Relaxed structures from a DFT study of Ti on Ni's site at the 1/2⟨110⟩ edge dislocation in Ni (Fm-3m)

They can include metastable forms and reference structures, such as a clean host or a free molecule. Learned potentials proposed many of the starting structures, and made any amorphous part.

The defect in the dipole's cell (Ni743Ti, net moment 474.9 μB), relaxed in RPBE with the first 506 atoms held:
744
Lattice="39.1815 0 0 0.065 24.6281 2.177 0 0 8.7077" pbc="T T T"
Ni 5.108 1.244 0.644
Ni 7.734 1.296 0.631
Ni 10.379 1.299 0.629
Ni 13.014 1.258 0.639
Ni 28.683 6.847 0.636
Ni 23.668 6.92 0.636
Ni 26.174 6.865 0.636
Ni 31.193 6.863 0.636
Ni 33.701 6.915 0.635
Ni 21.172 7.009 0.636
Ni 36.202 7.001 0.634
Ni 18.698 7.128 0.649
Ni 38.684 7.111 0.64
Ni 36.464 0.9 0.699
Ni 18.248 1.038 0.679
Ni 39.068 1.021 0.682
Ni 2.495 1.144 0.663
Ni 15.633 1.165 0.658
Ni 1.95 7.242 0.672
Ni 16.267 7.271 0.694
Ni 4.35 7.377 0.751
Ni 13.881 7.39 0.792
Ni 6.726 7.414 0.866
Ni 9.112 7.386 0.933
Ni 11.504 7.396 0.901
Ni 17.029 3.124 1.344
Ni 3.725 3.226 1.322
Ni 14.4 3.247 1.309
Ni 6.372 3.305 1.284
Ni 9.052 3.316 1.261
Ni 11.738 3.307 1.273
Ni 35.106 2.874 1.392
Ni 19.637 2.994 1.37
Ni 37.691 2.981 1.375
Ni 1.107 3.103 1.352
Ni 24.971 8.947 1.364
Ni 27.45 8.913 1.356
Ni 29.931 8.911 1.356
Ni 32.411 8.943 1.363
Ni 22.498 9.021 1.375
Ni 34.887 9.013 1.372
Ni 20.04 9.131 1.393
Ni 37.35 9.117 1.386
Ni 0.614 9.246 1.412
Ni 17.6 9.268 1.424
Ni 3.046 9.382 1.454
Ni 15.171 9.404 1.471
Ni 5.475 9.473 1.51
Ni 12.743 9.474 1.529
Ni 37.196 15.342 1.452
Ni 0.458 15.472 1.48
Ni 17.768 15.489 1.479
Ni 2.919 15.581 1.495
Ni 15.308 15.595 1.495
Ni 5.393 15.655 1.505
Ni 7.874 15.692 1.512
Ni 10.355 15.694 1.513
Ni 12.835 15.663 1.506
Ni 7.901 9.487 1.557
Ni 10.321 9.48 1.565
Ni 7.706 5.32 1.839
Ni 10.4 5.315 1.826
Ni 4.979 5.29 1.928
Ni 13.115 5.297 1.888
Ni 18.449 5.08 2.047
Ni 2.304 5.186 2.016
Ni 15.824 5.208 1.991
Ni 26.131 4.813 2.101
Ni 28.675 4.793 2.104
Ni 31.219 4.811 2.102
Ni 23.583 4.872 2.093
Ni 33.765 4.868 2.095
Ni 21.026 4.964 2.076
Ni 36.318 4.956 2.081
Ni 38.884 5.065 2.058
Ni 33.618 11.035 2.101
Ni 21.322 11.14 2.126
Ni 36.073 11.129 2.122
Ni 38.519 11.255 2.146
Ni 6.521 23.87 2.143
Ni 9.123 23.899 2.14
Ni 11.729 23.88 2.143
Ni 18.88 11.273 2.152
Ni 1.777 11.389 2.175
Ni 16.441 11.41 2.183
Ni 4.22 11.498 2.208
Ni 13.998 11.509 2.219
Ni 6.668 11.551 2.242
Ni 38.304 17.478 2.225
Ni 1.602 17.592 2.234
Ni 16.632 17.608 2.233
Ni 4.101 17.68 2.233
Ni 6.608 17.737 2.232
Ni 11.627 17.743 2.233
Ni 14.134 17.693 2.233
Ni 9.118 17.758 2.233
Ni 37.903 23.568 2.189
Ni 1.325 23.69 2.171
Ni 16.931 23.709 2.169
Ni 3.924 23.797 2.155
Ni 14.329 23.814 2.152
Ni 9.111 11.559 2.261
Ni 11.552 11.55 2.251
Ni 1.19 1.083 2.85
Ni 16.941 1.103 2.846
Ni 3.801 1.199 2.83
Ni 14.324 1.217 2.825
Ni 6.419 1.277 2.813
Ni 9.055 1.302 2.806
Ni 11.7 1.285 2.81
Ni 29.938 6.85 2.813
Ni 24.92 6.888 2.813
Ni 27.428 6.852 2.813
Ni 32.447 6.885 2.813
Ni 22.418 6.961 2.812
Ni 34.953 6.954 2.812
Ni 19.931 7.065 2.817
Ni 37.446 7.053 2.812
Ni 0.732 7.174 2.829
Ni 17.476 7.196 2.843
Ni 37.765 0.959 2.868
Ni 3.156 7.313 2.882
Ni 15.07 7.342 2.914
Ni 37.253 13.266 2.881
Ni 0.512 13.399 2.909
Ni 17.709 13.417 2.911
Ni 2.961 13.516 2.931
Ni 15.26 13.531 2.935
Ni 5.305 19.762 2.947
Ni 7.85 19.805 2.942
Ni 10.393 19.809 2.942
Ni 12.938 19.773 2.947
Ni 5.539 7.412 2.986
Ni 12.693 7.405 3.028
Ni 5.42 13.593 2.951
Ni 7.882 13.627 2.967
Ni 10.342 13.628 2.97
Ni 12.802 13.6 2.956
Ni 0.195 19.583 2.977
Ni 2.755 19.685 2.958
Ni 15.489 19.701 2.958
Ni 7.917 7.398 3.088
Ni 10.31 7.385 3.107
Ni 7.709 3.316 3.446
Ni 10.396 3.313 3.439
Ni 38.988 3.041 3.541
Ni 18.335 3.058 3.535
Ni 2.413 3.166 3.515
Ni 15.718 3.189 3.505
Ni 5.044 3.275 3.48
Ni 13.074 3.287 3.467
Ni 26.21 8.926 3.536
Ni 28.69 8.908 3.532
Ni 31.171 8.923 3.536
Ni 23.733 8.979 3.546
Ni 33.65 8.973 3.544
Ni 33.817 2.83 3.576
Ni 20.934 2.935 3.558
Ni 36.397 2.925 3.561
Ni 21.267 9.072 3.56
Ni 36.121 9.061 3.555
Ni 18.818 9.197 3.583
Ni 38.576 9.179 3.574
Ni 1.832 9.315 3.608
Ni 16.385 9.34 3.623
Ni 38.416 15.409 3.645
Ni 3.975 21.765 3.647
Ni 6.55 21.832 3.638
Ni 11.697 21.841 3.638
Ni 14.274 21.78 3.647
Ni 9.123 21.859 3.636
Ni 4.26 9.437 3.658
Ni 13.957 9.45 3.677
Ni 6.689 9.487 3.714
Ni 9.111 9.482 3.743
Ni 11.531 9.481 3.729
Ni 1.686 15.53 3.666
Ni 16.54 15.546 3.665
Ni 4.155 15.623 3.677
Ni 14.072 15.634 3.678
Ni 6.633 15.678 3.686
Ni 9.115 15.697 3.69
Ni 11.595 15.683 3.687
Ni 37.983 21.548 3.684
Ni 1.394 21.666 3.663
Ni 16.857 21.684 3.663
Ni 9.055 5.318 4.001
Ni 11.751 5.312 4.023
Ni 6.346 5.315 4.052
Ni 14.48 5.262 4.12
Ni 19.742 5.019 4.241
Ni 37.598 5.008 4.248
Ni 0.997 5.125 4.218
Ni 17.145 5.144 4.201
Ni 3.63 5.245 4.156
Ni 24.858 4.838 4.275
Ni 27.404 4.798 4.28
Ni 29.947 4.797 4.28
Ni 32.491 4.835 4.277
Ni 22.306 4.915 4.263
Ni 35.04 4.909 4.266
Ni 34.847 11.077 4.288
Ni 20.1 11.204 4.315
Ni 37.297 11.19 4.31
Ni 0.557 11.322 4.337
Ni 17.661 11.343 4.344
Ni 2.625 23.747 4.339
Ni 5.222 23.839 4.325
Ni 15.63 23.765 4.337
Ni 7.821 23.89 4.318
Ni 10.426 23.895 4.318
Ni 13.029 23.852 4.323
Ni 2.998 11.449 4.368
Ni 5.444 11.532 4.402
Ni 12.774 11.536 4.413
Ni 15.22 11.467 4.377
Ni 7.89 11.559 4.431
Ni 10.331 11.557 4.436
Ni 0.359 17.538 4.409
Ni 2.849 17.64 4.411
Ni 5.354 17.713 4.409
Ni 12.881 17.723 4.41
Ni 15.385 17.654 4.41
Ni 7.863 17.752 4.409
Ni 10.373 17.755 4.41
Ni 36.598 23.506 4.375
Ni 18.234 23.647 4.355
Ni 39.206 23.63 4.357
Ni 18.248 1.038 5.032
Ni 39.068 1.021 5.036
Ni 2.495 1.144 5.017
Ni 5.109 1.244 4.998
Ni 15.633 1.165 5.012
Ni 7.734 1.296 4.985
Ni 10.379 1.299 4.983
Ni 13.014 1.258 4.993
Ni 28.683 6.847 4.99
Ni 23.668 6.92 4.989
Ni 26.174 6.865 4.99
Ni 31.193 6.863 4.99
Ni 33.701 6.915 4.989
Ni 21.172 7.009 4.99
Ni 36.202 7.001 4.988
Ni 18.698 7.128 5.003
Ni 38.684 7.111 4.994
Ni 1.95 7.242 5.026
Ni 16.267 7.271 5.048
Ni 36.033 13.2 5.043
Ni 36.464 0.9 5.053
Ni 4.35 7.376 5.105
Ni 13.881 7.39 5.146
Ni 18.93 13.349 5.075
Ni 38.473 13.333 5.073
Ni 1.735 13.461 5.097
Ni 16.486 13.479 5.1
Ni 4.189 13.56 5.118
Ni 6.651 13.615 5.137
Ni 9.112 13.63 5.148
Ni 11.572 13.618 5.142
Ni 14.032 13.571 5.123
Ni 1.477 19.636 5.143
Ni 4.031 19.727 5.128
Ni 14.212 19.741 5.128
Ni 16.768 19.653 5.144
Ni 6.578 19.788 5.12
Ni 9.122 19.812 5.119
Ni 11.665 19.796 5.121
Ni 6.726 7.414 5.22
Ni 38.089 19.525 5.168
Ni 9.112 7.386 5.287
Ni 11.504 7.395 5.255
Ni 6.372 3.305 5.638
Ni 9.051 3.316 5.615
Ni 11.738 3.307 5.626
Ni 35.106 2.874 5.746
Ni 19.637 2.994 5.724
Ni 37.691 2.981 5.728
Ni 1.107 3.103 5.706
Ni 17.029 3.124 5.698
Ni 3.725 3.226 5.675
Ni 14.4 3.247 5.663
Ni 24.971 8.947 5.717
Ni 27.45 8.913 5.71
Ni 29.931 8.911 5.71
Ni 32.411 8.943 5.716
Ni 22.498 9.021 5.729
Ni 34.887 9.013 5.726
Ni 20.04 9.131 5.746
Ni 37.35 9.117 5.739
Ni 0.614 9.246 5.765
Ni 17.6 9.268 5.778
Ni 3.046 9.382 5.808
Ni 15.171 9.404 5.825
Ni 37.196 15.342 5.806
Ni 0.458 15.472 5.834
Ni 17.768 15.489 5.833
Ni 2.919 15.581 5.849
Ni 15.308 15.595 5.849
Ni 0.1 21.609 5.85
Ni 2.686 21.719 5.832
Ni 15.564 21.736 5.831
Ni 5.263 21.803 5.819
Ni 12.985 21.815 5.818
Ni 7.837 21.851 5.813
Ni 10.41 21.855 5.814
Ni 5.475 9.473 5.864
Ni 7.901 9.487 5.911
Ni 10.321 9.48 5.919
Ni 12.743 9.474 5.883
Ni 5.393 15.655 5.858
Ni 7.874 15.692 5.866
Ni 10.355 15.694 5.867
Ni 12.835 15.663 5.86
Ni 7.706 5.32 6.193
Ni 10.4 5.315 6.18
Ni 13.115 5.297 6.241
Ni 15.824 5.208 6.345
Ni 4.98 5.29 6.282
Ni 23.583 4.872 6.447
Ni 33.765 4.868 6.449
Ni 21.026 4.964 6.43
Ni 36.318 4.956 6.435
Ni 18.449 5.08 6.401
Ni 38.884 5.065 6.412
Ni 2.304 5.186 6.37
Ni 26.131 4.813 6.455
Ni 28.675 4.793 6.458
Ni 31.219 4.811 6.456
Ni 33.618 11.035 6.455
Ni 21.322 11.14 6.479
Ni 36.073 11.129 6.476
Ni 18.88 11.273 6.506
Ni 38.519 11.255 6.5
Ni 1.777 11.389 6.529
Ni 16.441 11.41 6.537
Ni 37.903 23.568 6.542
Ni 1.325 23.69 6.525
Ni 16.931 23.709 6.523
Ni 3.924 23.797 6.508
Ni 14.329 23.814 6.506
Ni 6.521 23.87 6.497
Ni 9.123 23.899 6.494
Ni 11.729 23.88 6.496
Ni 4.22 11.498 6.562
Ni 13.998 11.509 6.572
Ni 6.668 11.551 6.596
Ni 9.111 11.559 6.614
Ni 11.552 11.55 6.605
Ni 38.304 17.478 6.579
Ni 1.602 17.592 6.588
Ni 16.632 17.608 6.587
Ni 4.101 17.68 6.587
Ni 6.608 17.737 6.586
Ni 11.627 17.743 6.587
Ni 14.134 17.693 6.587
Ni 9.118 17.758 6.587
Ni 37.765 0.959 7.222
Ni 1.19 1.083 7.204
Ni 16.941 1.103 7.2
Ni 3.801 1.199 7.184
Ni 14.324 1.217 7.179
Ni 6.419 1.277 7.167
Ni 9.056 1.302 7.16
Ni 11.699 1.285 7.164
Ni 29.938 6.85 7.167
Ni 24.92 6.888 7.167
Ni 27.428 6.852 7.167
Ni 32.447 6.885 7.167
Ni 22.418 6.961 7.166
Ni 34.953 6.954 7.166
Ni 19.931 7.065 7.171
Ni 37.446 7.053 7.167
Ni 0.732 7.174 7.183
Ni 17.476 7.196 7.197
Ni 3.156 7.313 7.236
Ni 37.253 13.266 7.235
Ni 15.07 7.342 7.268
Ni 5.539 7.412 7.34
Ni 0.512 13.399 7.263
Ni 17.709 13.417 7.265
Ni 2.961 13.516 7.285
Ni 15.26 13.531 7.289
Ni 5.42 13.593 7.305
Ni 7.882 13.627 7.321
Ni 10.342 13.628 7.324
Ni 12.802 13.6 7.31
Ni 0.195 19.583 7.331
Ni 2.755 19.685 7.312
Ni 15.489 19.701 7.312
Ni 5.305 19.762 7.3
Ni 7.85 19.805 7.296
Ni 10.393 19.809 7.296
Ni 12.938 19.773 7.301
Ni 7.917 7.398 7.442
Ni 12.694 7.405 7.382
Ni 10.31 7.385 7.461
Ni 5.044 3.275 7.834
Ni 7.709 3.316 7.8
Ni 10.396 3.314 7.793
Ni 13.074 3.287 7.821
Ni 33.817 2.83 7.93
Ni 20.934 2.935 7.912
Ni 36.397 2.925 7.915
Ni 38.988 3.041 7.895
Ni 18.335 3.058 7.889
Ni 2.413 3.167 7.869
Ni 15.718 3.19 7.859
Ni 26.21 8.926 7.89
Ni 28.69 8.908 7.886
Ni 31.171 8.923 7.89
Ni 23.733 8.979 7.9
Ni 33.65 8.973 7.898
Ni 21.267 9.072 7.914
Ni 36.121 9.061 7.909
Ni 18.818 9.197 7.937
Ni 38.576 9.179 7.928
Ni 1.832 9.315 7.962
Ni 16.385 9.34 7.977
Ni 4.26 9.437 8.012
Ni 13.957 9.45 8.031
Ni 38.416 15.409 7.999
Ni 1.686 15.53 8.02
Ni 16.54 15.546 8.019
Ni 4.155 15.623 8.031
Ni 14.072 15.634 8.032
Ni 6.633 15.678 8.04
Ni 9.115 15.697 8.045
Ni 11.595 15.683 8.042
Ni 37.984 21.548 8.038
Ni 1.394 21.666 8.017
Ni 16.857 21.684 8.016
Ni 3.975 21.765 8.001
Ni 6.55 21.832 7.992
Ni 11.697 21.841 7.992
Ni 14.274 21.78 8.001
Ni 9.123 21.859 7.99
Ni 6.689 9.487 8.068
Ni 9.111 9.482 8.098
Ni 11.531 9.481 8.083
Ni 6.346 5.315 8.406
Ni 9.054 5.318 8.355
Ni 11.751 5.312 8.377
Ni 3.63 5.245 8.51
Ni 14.48 5.262 8.474
Ni 24.858 4.838 8.629
Ni 27.404 4.798 8.634
Ni 29.947 4.797 8.635
Ni 32.491 4.835 8.631
Ni 22.306 4.915 8.617
Ni 35.04 4.909 8.62
Ni 19.742 5.019 8.595
Ni 37.598 5.008 8.602
Ni 0.997 5.125 8.572
Ni 17.145 5.144 8.556
Ni 34.847 11.077 8.642
Ni 20.1 11.204 8.669
Ni 37.297 11.19 8.664
Ni 0.557 11.322 8.691
Ni 17.661 11.343 8.698
Ni 2.998 11.449 8.722
Ni 15.22 11.467 8.731
Ni 36.598 23.506 8.729
Ni 18.234 23.647 8.709
Ni 39.206 23.63 8.711
Ni 2.625 23.747 8.694
Ni 5.222 23.839 8.679
Ni 15.63 23.765 8.691
Ni 7.821 23.89 8.672
Ni 10.426 23.895 8.672
Ni 13.029 23.852 8.677
Ni 5.444 11.532 8.757
Ni 12.774 11.536 8.767
Ni 7.89 11.559 8.785
Ni 10.331 11.557 8.79
Ni 0.359 17.538 8.763
Ni 2.85 17.64 8.765
Ni 5.354 17.713 8.763
Ni 12.881 17.723 8.764
Ni 15.385 17.654 8.764
Ni 7.863 17.752 8.763
Ni 10.373 17.755 8.764
Ni 36.033 13.2 9.397
Ni 18.93 13.349 9.429
Ni 38.473 13.333 9.427
Ni 1.735 13.461 9.452
Ni 16.486 13.479 9.454
Ni 4.189 13.56 9.472
Ni 6.651 13.615 9.491
Ni 9.112 13.63 9.502
Ni 11.572 13.618 9.496
Ni 14.032 13.571 9.477
Ni 38.089 19.525 9.522
Ni 1.477 19.636 9.497
Ni 4.031 19.727 9.482
Ni 14.212 19.741 9.482
Ni 16.768 19.653 9.498
Ni 6.578 19.788 9.475
Ni 9.121 19.812 9.473
Ni 11.665 19.796 9.475
Ni 0.1 21.609 10.204
Ni 2.686 21.719 10.186
Ni 15.564 21.736 10.185
Ni 5.263 21.803 10.173
Ni 12.985 21.815 10.173
Ni 7.837 21.851 10.168
Ni 10.41 21.855 10.168
Ni 26.06 0.731 0.717
Ni 28.663 0.704 0.719
Ni 31.272 0.733 0.723
Ni 23.454 0.809 0.713
Ni 33.867 0.798 0.713
Ni 20.854 0.913 0.696
Ni 24.808 2.798 1.4
Ni 27.382 2.751 1.406
Ni 29.954 2.751 1.407
Ni 32.528 2.794 1.403
Ni 22.227 2.882 1.389
Ni 25.067 15.12 1.352
Ni 32.338 15.123 1.355
Ni 22.641 15.218 1.41
Ni 34.765 15.209 1.409
Ni 20.211 15.356 1.453
Ni 28.716 17.201 1.95
Ni 26.307 17.165 2.006
Ni 31.094 17.184 1.995
Ni 23.774 11.04 2.105
Ni 26.234 10.986 2.085
Ni 28.695 10.97 2.077
Ni 31.157 10.984 2.084
Ni 23.942 17.223 2.105
Ni 33.466 17.216 2.109
Ni 35.862 17.345 2.191
Ni 21.55 17.357 2.189
Ni 19.11 17.493 2.224
Ni 27.401 23.305 2.226
Ni 30.07 23.323 2.236
Ni 24.75 23.377 2.225
Ni 32.682 23.353 2.222
Ni 35.295 23.449 2.207
Ni 22.147 23.46 2.203
Ni 19.536 23.585 2.187
Ni 27.479 13.039 2.792
Ni 29.921 13.039 2.792
Ni 25.032 13.067 2.819
Ni 32.366 13.065 2.817
Ni 27.361 0.709 2.893
Ni 29.964 0.707 2.897
Ni 24.761 0.759 2.891
Ni 32.569 0.759 2.897
Ni 35.165 0.846 2.884
Ni 22.156 0.856 2.882
Ni 19.552 0.975 2.865
Ni 34.812 13.143 2.85
Ni 22.588 13.151 2.853
Ni 20.149 13.281 2.884
Ni 20.626 19.48 3.009
Ni 36.796 19.465 3.009
Ni 18.046 19.599 2.977
Ni 34.162 19.348 3.073
Ni 23.259 19.359 3.068
Ni 25.968 19.28 3.192
Ni 28.76 19.281 3.237
Ni 31.452 19.285 3.166
Ni 26.284 15.101 3.515
Ni 28.701 15.109 3.488
Ni 31.123 15.111 3.506
Ni 28.668 2.744 3.583
Ni 23.519 2.835 3.572
Ni 26.095 2.769 3.58
Ni 31.241 2.766 3.582
Ni 23.855 15.162 3.559
Ni 33.551 15.156 3.56
Ni 21.428 15.286 3.61
Ni 35.979 15.274 3.61
Ni 18.993 15.425 3.645
Ni 24.684 21.328 3.739
Ni 32.747 21.323 3.742
Ni 22.056 21.437 3.708
Ni 35.378 21.425 3.71
Ni 19.447 21.565 3.683
Ni 27.373 21.27 3.752
Ni 30.088 21.289 3.77
Ni 27.509 17.213 4.116
Ni 29.903 17.201 4.134
Ni 25.13 17.186 4.226
Ni 32.277 17.187 4.229
Ni 25.003 11.008 4.271
Ni 27.465 10.975 4.256
Ni 29.926 10.974 4.255
Ni 32.388 11.004 4.269
Ni 22.546 11.086 4.292
Ni 22.754 17.287 4.332
Ni 34.658 17.276 4.333
Ni 20.337 17.428 4.389
Ni 37.077 17.414 4.389
Ni 17.875 17.553 4.407
Ni 26.082 23.317 4.393
Ni 28.726 23.292 4.397
Ni 31.373 23.324 4.409
Ni 23.454 23.404 4.392
Ni 33.989 23.396 4.392
Ni 20.841 23.521 4.373
Ni 26.256 13.047 4.983
Ni 28.7 13.038 4.966
Ni 31.143 13.047 4.979
Ni 23.81 13.103 5.013
Ni 33.59 13.096 5.011
Ni 21.368 13.213 5.046
Ni 26.06 0.729 5.072
Ni 28.663 0.703 5.074
Ni 31.266 0.726 5.074
Ni 23.46 0.802 5.063
Ni 33.866 0.798 5.068
Ni 20.856 0.913 5.05
Ni 21.935 19.418 5.212
Ni 35.487 19.404 5.211
Ni 19.333 19.541 5.167
Ni 24.581 19.309 5.299
Ni 32.81 19.308 5.301
Ni 27.369 19.28 5.381
Ni 30.125 19.28 5.382
Ni 22.228 2.882 5.742
Ni 25.069 15.126 5.711
Ni 27.494 15.113 5.67
Ni 29.913 15.11 5.667
Ni 32.337 15.124 5.708
Ni 24.808 2.797 5.753
Ni 27.382 2.751 5.759
Ni 29.954 2.75 5.76
Ni 32.528 2.793 5.756
Ni 22.642 15.218 5.764
Ni 34.765 15.209 5.763
Ni 20.212 15.356 5.807
Ni 18.15 21.627 5.85
Ni 26.028 21.288 5.921
Ni 28.727 21.275 5.938
Ni 31.419 21.3 5.94
Ni 23.369 21.379 5.904
Ni 34.066 21.368 5.902
Ni 20.749 21.501 5.872
Ni 36.683 21.486 5.873
Ni 26.319 17.19 6.332
Ni 28.708 17.21 6.279
Ni 26.234 10.986 6.439
Ni 28.695 10.97 6.43
Ni 31.157 10.984 6.438
Ni 31.09 17.185 6.354
Ni 23.774 11.041 6.458
Ni 23.947 17.223 6.463
Ni 33.465 17.218 6.463
Ni 35.861 17.346 6.544
Ni 21.553 17.358 6.544
Ni 19.537 23.585 6.541
Ni 19.111 17.493 6.578
Ni 27.401 23.312 6.564
Ni 30.045 23.3 6.582
Ni 24.773 23.352 6.571
Ni 32.682 23.354 6.578
Ni 35.294 23.449 6.56
Ni 22.148 23.46 6.559
Ni 27.478 13.039 7.146
Ni 29.922 13.037 7.146
Ni 24.758 0.763 7.245
Ni 32.566 0.757 7.248
Ni 35.164 0.846 7.238
Ni 22.159 0.855 7.234
Ni 19.552 0.975 7.218
Ni 25.032 13.067 7.173
Ni 32.367 13.066 7.171
Ni 34.812 13.143 7.204
Ni 22.588 13.152 7.206
Ni 20.149 13.281 7.238
Ni 27.361 0.71 7.25
Ni 29.966 0.711 7.251
Ni 18.046 19.599 7.33
Ni 34.164 19.349 7.424
Ni 23.265 19.358 7.432
Ni 20.626 19.479 7.362
Ni 36.796 19.465 7.362
Ni 25.988 19.286 7.506
Ni 28.733 19.278 7.547
Ni 31.449 19.286 7.532
Ni 28.708 15.1 7.838
Ni 28.668 2.745 7.937
Ni 23.518 2.837 7.926
Ni 26.095 2.769 7.934
Ni 31.242 2.768 7.935
Ni 26.279 15.108 7.862
Ni 31.125 15.113 7.86
Ni 23.854 15.164 7.914
Ni 33.551 15.157 7.914
Ni 21.428 15.286 7.964
Ni 35.979 15.274 7.964
Ni 18.993 15.425 7.999
Ni 19.447 21.565 8.037
Ni 24.705 21.32 8.093
Ni 27.375 21.291 8.107
Ni 30.063 21.277 8.125
Ni 32.748 21.322 8.097
Ni 22.056 21.436 8.064
Ni 35.378 21.425 8.064
Ni 27.512 17.194 8.452
Ni 29.892 17.205 8.488
Ni 25.003 11.007 8.625
Ni 27.465 10.974 8.61
Ni 29.926 10.972 8.609
Ni 32.388 11.004 8.623
Ni 22.546 11.086 8.646
Ni 25.141 17.196 8.582
Ni 32.275 17.187 8.583
Ni 22.756 17.288 8.687
Ni 34.657 17.278 8.687
Ni 20.337 17.428 8.742
Ni 37.077 17.414 8.743
Ni 23.46 23.401 8.741
Ni 33.988 23.396 8.746
Ni 20.842 23.521 8.726
Ni 17.875 17.553 8.761
Ni 26.083 23.324 8.754
Ni 28.724 23.299 8.759
Ni 31.365 23.319 8.756
Ni 26.257 13.048 9.334
Ni 28.7 13.036 9.32
Ni 31.144 13.046 9.333
Ni 23.809 13.1 9.366
Ni 33.59 13.096 9.365
Ni 21.368 13.213 9.399
Ni 19.329 19.541 9.521
Ni 32.832 19.306 9.649
Ni 21.919 19.416 9.563
Ni 35.491 19.405 9.564
Ni 24.603 19.315 9.653
Ti 27.363 19.266 9.749
Ni 30.1 19.279 9.735
Ni 27.494 15.11 10.02
Ni 29.913 15.106 10.017
Ni 20.747 21.502 10.227
Ni 36.684 21.487 10.227
Ni 18.149 21.627 10.203
Ni 26.012 21.308 10.289
Ni 28.742 21.293 10.308
Ni 31.419 21.294 10.285
Ni 23.367 21.377 10.252
Ni 34.068 21.369 10.257
